Relaxed surfaces of SiAsSNa (Amm2)

Miller indices refer to the conventional cell with roughly a = 3.5 Å, b = 3.6 Å, c = 13.1 Å. A slab's termination, or an adsorbate's site, needn't be the most stable one. Unless it was free, the lattice is the bulk crystal's, which may come from another functional.

A (100) slab (8 As, 8 Na, 8 S and 8 Si atoms), relaxed in r2SCAN+rVV10 with the first 12 atoms held:
32
Lattice="6.744 0 0 -1.9661 7.0123 0 0 0 29.3292" pbc="T T F"
Na 2.938 0.824 12.851
S 4.5 3.153 12.851
Na 1.955 4.33 12.851
S 3.517 6.659 12.851
Si 0.03 0.008 14.665
As 0.903 2.144 14.665
Si -0.953 3.514 14.665
As -0.08 5.65 14.665
Na 2.938 0.824 16.478
S 4.5 3.153 16.478
Na 1.955 4.33 16.478
S 3.517 6.659 16.478
Na 2.743 4.28 8.119
Si 5.294 1.468 8.174
As 0.749 2.234 8.387
Na 2.584 0.104 8.516
S 3.33 6.597 9.442
S 4.205 2.748 9.692
As 0.862 2.08 10.825
As -0.109 5.557 10.822
Si 5.712 3.462 11.041
Si 4.772 6.884 11.042
Si 5.755 3.378 18.287
Si 4.729 6.968 18.288
As 0.874 2.051 18.508
As -0.121 5.586 18.504
S 3.222 6.255 19.637
S 4.313 3.091 19.887
Na 1.601 3.611 20.813
As -0.234 5.74 20.942
Na 3.726 0.774 21.21
Si 4.311 4.975 21.155

A (100) slab (4 As, 4 Na, 4 S and 4 Si atoms), relaxed in r2SCAN+rVV10 with the first 8 atoms held:
16
Lattice="3.6414 0 0 1.8207 6.4936 0 0 0 27.5156" pbc="T T F"
Si 3.641 0.031 11.037
As 1.821 1.448 11.037
Na 3.641 3.051 12.851
S 1.821 5.184 12.851
Si 3.641 0.031 14.665
As 1.821 1.448 14.665
Na 3.641 3.051 16.478
S 1.821 5.184 16.478
Si 3.641 0.009 7.747
Na 3.641 3.8 7.777
As 1.821 1.445 8.387
S 1.821 5.074 9.505
As 1.821 1.424 18.313
Si 1.821 6.463 18.387
S 1.821 5.096 19.907
Na 3.641 3.139 20.001

A (102) slab (10 As, 10 Na, 10 S and 10 Si atoms), relaxed in r2SCAN+rVV10 with the first 16 atoms held:
40
Lattice="7.2827 0 0 1.8207 7.438 0 0 0 30.6536" pbc="T T F"
Na 1.821 3.911 12.703
Na 5.462 3.911 12.703
Si 1.821 0.389 12.814
Si 5.462 0.389 12.814
As 3.641 1.626 13.505
As 7.283 1.626 13.505
S 3.641 5.773 13.743
S 7.283 5.773 13.743
Na 1.821 2.142 15.87
Na 5.462 2.142 15.87
Si 3.641 6.058 15.98
Si 7.283 6.058 15.98
As 1.821 7.295 16.672
As 5.462 7.295 16.672
S 3.641 4.004 16.91
S 7.283 4.004 16.91
S 5.515 0.28 7.706
Na 1.758 5.839 8.941
Na 5.636 5.793 8.977
Si 5.522 1.508 9.378
Si 1.902 1.96 9.711
As 3.845 3.144 9.744
As 7.234 3.109 9.752
S 3.69 7.401 10.606
S 7.323 7.205 10.797
Na 1.87 0.201 19.133
Si 7.387 4.219 19.108
Si 3.593 4.275 19.092
Na 5.45 0.293 19.303
S 3.581 2.25 19.744
S 7.4 2.196 19.778
As 1.842 5.491 19.942
As 5.499 5.247 20.119
Si 3.631 2.513 21.982
Si 7.386 2.244 22.063
As 5.572 3.899 22.268
S 3.904 0.54 22.566
Na 7.663 6.16 22.633
Na 3.698 6.218 22.836
As 1.859 3.588 22.978

A (111) slab (12 As, 12 Na, 12 S and 12 Si atoms), relaxed in r2SCAN+rVV10 with the first 20 atoms held:
48
Lattice="6.744 0 0 1.9661 10.0897 0 0 0 29.9458" pbc="T T F"
Na 2.938 3.34 11.778
Na 3.921 8.384 11.778
Si 5.791 0.166 12.452
Si 6.774 5.21 12.452
S 4.5 1.721 13.452
S 5.483 6.766 13.452
As 0.903 3.726 13.987
As 1.886 8.771 13.987
Na 1.955 0.903 14.299
Na 2.938 5.948 14.299
Si 5.791 2.774 14.973
Si 6.774 7.818 14.973
S 4.5 4.329 15.973
S 5.483 9.374 15.973
As 6.664 1.289 16.508
As 7.647 6.334 16.508
Na 1.955 3.511 16.82
Na 2.938 8.556 16.82
Si 4.808 0.337 17.494
Si 5.791 5.382 17.494
Si 0.408 1.152 7.682
S 6.523 7.752 8.161
Na 3.547 0.232 8.308
S 5.388 2.326 8.571
Na 5.651 5.211 8.614
As 1.904 4.469 9.331
As 2.745 9.485 9.415
Si 0.547 2.627 9.546
Si 7.567 8.128 9.88
As 1.746 6.209 11.13
S 6.303 9.507 11.086
As 0.903 0.998 11.309
S 5.232 4.561 11.257
S 3.391 1.751 18.261
S 4.407 6.773 18.492
As 6.458 3.969 19.247
As 7.579 9.021 19.153
Si 4.602 2.625 19.86
Na 1.973 5.872 19.861
Na 1.304 1.732 20.019
Si 5.639 7.896 19.971
S 4.119 9.268 20.584
As 5.433 0.644 20.982
S 3.178 3.558 21.1
Na 5.378 4.806 21.936
As 6.44 7.355 22.083
Si 5.576 9.645 22.315
Na 2.294 8.732 22.511

A (106) slab (7 As, 7 Na, 7 S and 7 Si atoms), relaxed in r2SCAN+rVV10 with the first 12 atoms held:
28
Lattice="3.6414 0 0 1.8207 12.6721 0 0 0 29.2422" pbc="T T F"
As 3.641 0.955 12.539
Na 1.821 3.334 12.986
S 3.641 7.541 12.959
Si 3.641 9.786 13.18
As 1.821 10.512 14.397
Na 1.821 0.219 14.845
S 3.641 4.427 14.818
Si 3.641 6.671 15.039
As 1.821 7.397 16.256
S 3.641 1.312 16.676
Na 3.641 9.776 16.704
Si 3.641 3.556 16.898
Na 3.641 2.301 8.888
Si 1.821 4.664 9.093
S 1.821 0.331 9.204
Na 1.821 11.034 9.187
As 3.641 4.652 10.6
Na 1.821 6.876 11.118
S 3.641 10.471 11.146
Si 1.821 0.117 11.328
S 1.821 11.159 18.132
As 1.821 4.1 18.22
Si 3.641 0.543 18.702
Na 3.641 6.689 19.008
As 1.821 1.055 20.126
S 1.821 8.352 20.193
Si 1.821 10.387 20.204
As 3.641 11.471 21.298
